Relaxed point defects in MgGa2Te4 (I-4)

Each is one defect in a periodic cell, named by the atoms that it adds and removes. Nearby atoms may have rearranged, and its site needn't be the most stable one. Unless it was free, the lattice is the bulk crystal's, which may come from another functional.

One interstitial H atom (Ga16HMg8Te32, charge +1), loosely relaxed in r2SCAN:
57
Lattice="-12.4477 0 0 0 -12.4477 0 -6.2239 -6.2239 11.8098" pbc="T T T"
Ga -3.12 -9.359 0.001
Mg -6.184 -0.034 -0.001
Te -11.012 -10.666 1.317
Te -4.521 -10.898 1.614
Te -7.889 -7.797 1.605
Te -1.686 -7.782 1.57
Te -10.742 -4.67 1.595
Te -4.54 -4.677 1.594
Te -7.89 -1.606 1.568
Te -1.702 -1.62 1.604
H -9.926 -11.455 2.375
Ga -6.199 -9.354 2.94
Ga -12.428 -3.134 2.928
Ga -6.221 -3.14 2.93
Ga -12.571 -9.234 3.094
Te -10.914 -13.868 4.259
Te -4.704 -13.899 4.274
Te -13.992 -11.041 4.312
Te -7.767 -11.001 4.283
Te -10.896 -7.658 4.315
Te -4.693 -7.657 4.283
Te -13.959 -4.803 4.281
Te -7.746 -4.808 4.289
Ga -12.423 -12.466 5.904
Ga -6.24 -12.489 5.871
Mg -9.319 -9.348 5.938
Mg -3.127 -9.329 5.902
Ga -12.444 -6.21 5.906
Ga -6.216 -6.229 5.895
Mg -9.325 -3.11 5.865
Mg -3.103 -3.123 5.872
Te -13.867 -14.003 7.481
Te -7.645 -14.012 7.494
Te -11.008 -10.935 7.507
Te -4.82 -10.926 7.46
Te -13.853 -7.775 7.49
Te -7.63 -7.765 7.51
Te -11.002 -4.68 7.482
Te -4.78 -4.693 7.485
Ga -9.323 -12.475 8.841
Ga -15.549 -12.434 8.777
Ga -15.553 -6.239 8.803
Ga -9.339 -6.234 8.819
Te -17.075 -14.114 10.142
Te -13.989 -17.039 10.172
Te -7.813 -16.999 10.188
Te -10.853 -14.148 10.198
Te -14.022 -10.79 10.167
Te -7.807 -10.786 10.189
Te -17.04 -7.952 10.158
Te -10.851 -7.917 10.184
Ga -15.404 -15.438 11.654
Mg -6.345 -6.426 11.654
Mg -12.431 -12.452 11.778
Mg -18.644 -12.439 11.785
Ga -15.536 -9.378 11.79
Ga -9.348 -9.374 11.793

One interstitial H atom (Ga16HMg8Te32, charge -1), relaxed in r2SCAN:
57
Lattice="-12.4477 0 0 0 -12.4477 0 -6.2239 -6.2239 11.8098" pbc="T T T"
Ga -3.114 -9.4 0.001
Mg -12.275 -6.448 0.094
Ga -10.006 -8.582 0.511
H -11.012 -7.568 1.285
Te -4.552 -10.968 1.548
Te -7.833 -1.594 1.541
Te -10.752 -10.833 1.609
Te -1.708 -7.892 1.628
Te -7.793 -7.716 1.618
Te -4.497 -4.655 1.56
Te -10.727 -4.616 1.619
Te -1.632 -1.565 1.556
Ga -6.217 -9.404 2.874
Ga -12.423 -3.093 2.931
Ga -6.198 -3.141 2.908
Ga -12.507 -9.453 3.003
Te -4.696 -7.705 4.231
Te -10.899 -13.873 4.292
Te -4.67 -13.919 4.285
Te -7.755 -11.034 4.267
Te -10.963 -7.728 4.326
Te -13.942 -4.781 4.292
Te -7.724 -4.787 4.3
Te -14.017 -11.109 4.367
Ga -12.421 -12.489 5.947
Ga -6.207 -12.464 5.854
Mg -9.332 -9.367 5.897
Mg -3.107 -9.329 5.869
Ga -6.193 -6.268 5.858
Ga -12.444 -6.245 5.912
Mg -15.544 -3.144 5.921
Mg -9.326 -3.13 5.877
Te -4.787 -10.915 7.445
Te -13.842 -14.031 7.532
Te -7.634 -14.004 7.453
Te -10.959 -10.961 7.531
Te -13.856 -7.81 7.474
Te -7.628 -7.8 7.471
Te -4.742 -4.793 7.462
Te -10.988 -4.713 7.491
Ga -15.546 -12.442 8.791
Ga -9.291 -6.249 8.814
Ga -9.259 -12.486 8.881
Ga -15.452 -6.238 8.897
Te -17.122 -14.178 9.945
Te -7.783 -17.008 10.182
Te -10.828 -14.171 10.182
Te -14.044 -10.789 10.193
Te -17.074 -7.945 10.163
Te -10.791 -7.945 10.163
Te -14.161 -17.011 10.308
Te -7.712 -10.894 10.299
Mg -12.47 -6.223 11.632
Mg -12.39 -12.449 11.739
Ga -9.258 -9.362 11.774
Ga -15.557 -9.325 11.799
Mg -18.589 -6.217 11.759

One interstitial H atom (Ga16HMg8Te32, atomic moments summing to 0.6 μB), loosely relaxed in r2SCAN:
57
Lattice="-12.4477 0 0 0 -12.4477 0 -6.2239 -6.2239 11.8098" pbc="T T T"
Ga -3.108 -9.327 0.007
Te -11.041 -10.568 1.252
Te -4.527 -10.889 1.589
Te -7.878 -7.823 1.563
Te -1.711 -7.784 1.608
Te -10.75 -4.678 1.58
Te -4.535 -4.666 1.598
Te -7.899 -1.594 1.581
Te -1.674 -1.624 1.575
H -9.971 -11.35 2.33
Ga -6.195 -9.342 2.925
Ga -12.421 -3.135 2.925
Ga -6.218 -3.134 2.952
Ga -12.611 -9.33 3.172
Te -4.693 -13.872 4.279
Te -10.941 -13.847 4.257
Te -7.76 -10.978 4.293
Te -4.697 -7.658 4.295
Te -10.881 -7.612 4.311
Te -13.951 -4.787 4.299
Te -7.773 -4.816 4.279
Te -14.173 -11.14 4.384
Mg -9.345 -3.107 5.844
Ga -12.493 -12.468 5.905
Ga -6.231 -12.461 5.883
Mg -3.174 -9.35 5.939
Mg -9.33 -9.303 5.924
Ga -12.41 -6.207 5.903
Ga -6.23 -6.225 5.893
Mg -15.547 -3.103 5.885
Te -13.87 -14.016 7.528
Te -7.651 -14.017 7.468
Te -11.008 -10.937 7.472
Te -4.859 -10.916 7.523
Te -13.841 -7.798 7.455
Te -7.625 -7.76 7.528
Te -10.988 -4.67 7.492
Te -4.758 -4.71 7.485
Ga -9.326 -12.474 8.816
Ga -15.565 -12.44 8.8
Ga -15.5 -6.251 8.794
Ga -9.331 -6.226 8.842
Te -13.851 -17.069 10.053
Te -7.807 -16.993 10.204
Te -17.045 -14.129 10.158
Te -10.853 -14.137 10.188
Te -14.021 -10.788 10.177
Te -7.791 -10.813 10.184
Te -17.024 -7.936 10.161
Te -10.842 -7.927 10.186
Ga -15.336 -15.554 11.599
Mg -6.287 -6.384 11.682
Mg -18.655 -12.506 11.803
Mg -12.421 -12.45 11.788
Ga -15.532 -9.37 11.798
Ga -9.328 -9.389 11.781
Mg -12.409 -6.275 11.802
